MgZrAu2Si2 (P-6m2)

MgZrAu2Si2 was built from MgScAu2Si2 (P-6m2; itself a constructed crystal) by replacing Sc by Zr.

Our DFT code relaxed the cell in r2SCAN, with our DFT code's soft PAW datasets, plane waves to 500 eV, Gaussian smearing of 0.1 eV. A copy was also relaxed with PBEsol (our DFT code) and the machine-learned potential MACE-MPA-0.

Computing times, on virtual CPUs of a shared AMD EPYC server
Method | k-points | One run
r2SCAN (our DFT code) | 10×10×5 | 61 s on 1 CPU
r2SCAN (GPAW) | 10×10×5 | not given
PBEsol (our DFT code) | 10×10×5 | 31 s on 1 CPU
r2SCAN+D3(BJ)-ATM (our DFT code) | 10×10×5 | 36 s on 1 CPU
r2SCAN-L (VASP) | 10×10×5 | not given
HSE06 (our DFT code) | 10×10×5 | 72 s on 6 CPUs
MACE-MPA-0 | n/a | under 1 s on 1 CPU
One run is the wall time to compute the 6-atom cell from scratch, at fixed geometry with those k-points, plus any analysis of its bands, orbitals and charges, which differs between methods.

Formation energy (eV/atom): r2SCAN gives −0.578, PBEsol gives −0.612, MACE-MPA-0 gives −0.520
Volume per atom (Å³): r2SCAN gives 17.53, PBEsol gives 17.19, MACE-MPA-0 gives 17.59
Bulk modulus (GPa): PBEsol gives 126, MACE-MPA-0 gives 108
Shear modulus (GPa): PBEsol gives 71, MACE-MPA-0 gives 50
Debye temperature from elasticity (K): PBEsol gives 359, MACE-MPA-0 gives 305
Highest TO phonon at Γ (cm⁻¹): PBEsol gives 339, MACE-MPA-0 gives 269

It has no band gap in r2SCAN.

At 0 K, PBEsol finds no imaginary vibration at the zone centre.

The crystal is hexagonal (P-6m2). Its primitive cell in POSCAR format:
MgZrAu2Si2
1.0
4.1666 0 0
-2.0833 3.6084 0
0 0 6.9953
Mg Si Zr Au
1 2 1 2
Direct
0 0 0.5
0.6667 0.3333 0.201
0.6667 0.3333 0.799
0 0 0
0.3333 0.6667 0.2888
0.3333 0.6667 0.7112